Relaxed surfaces of SrNd2Al2O7 (I4/mmm)

Miller indices refer to the conventional cell with roughly a = 3.7 Å, c = 20.0 Å. A slab's termination, or an adsorbate's site, needn't be the most stable one. Unless it was free, the lattice is the bulk crystal's, which may come from another functional.

A (001) slab (2 Al, 2 Nd, 7 O and 1 Sr atoms), relaxed in r2SCAN:
12
Lattice="3.7254 0 0 0 3.7254 0 0 0 23.6733" pbc="T T F"
O 0 0 7.835
Nd 1.863 1.863 8.21
O 1.863 0 9.799
O 0 1.863 9.799
Al 0 0 9.962
O 0 0 11.837
Sr 1.863 1.863 11.837
Al 0 0 13.712
O 1.863 0 13.874
O 0 1.863 13.874
Nd 1.863 1.863 15.463
O 0 0 15.838

A (001) slab with H added as an adsorbate (4 Al, 1 H, 4 Nd, 14 O and 2 Sr atoms, net moment 0.9 μB), relaxed in r2SCAN with the first 14 atoms held:
25
Lattice="3.7254 3.7254 0 -3.7254 3.7254 0 0 0 23.6733" pbc="T T F"
O 0 0 6.585
O 0 3.725 6.585
Nd -1.863 1.863 6.96
Nd 1.863 1.863 6.96
O 0 1.863 8.549
O -1.863 3.725 8.549
O 1.863 3.725 8.549
O 0 5.588 8.549
Al 0 0 8.712
Al 0 3.725 8.712
O 0 0 10.587
Sr -1.863 1.863 10.587
Sr 1.863 1.863 10.587
O 0 3.725 10.587
Al 0 7.443 12.35
Al 0 3.732 12.537
O -0.001 5.624 12.643
O 0 1.82 12.695
O -1.902 3.723 12.677
O 1.902 3.722 12.681
Nd -1.858 5.57 14.283
Nd 1.861 5.572 14.285
O -0.005 3.771 14.484
O 0.009 7.278 14.857
H -0.003 0.14 15.794
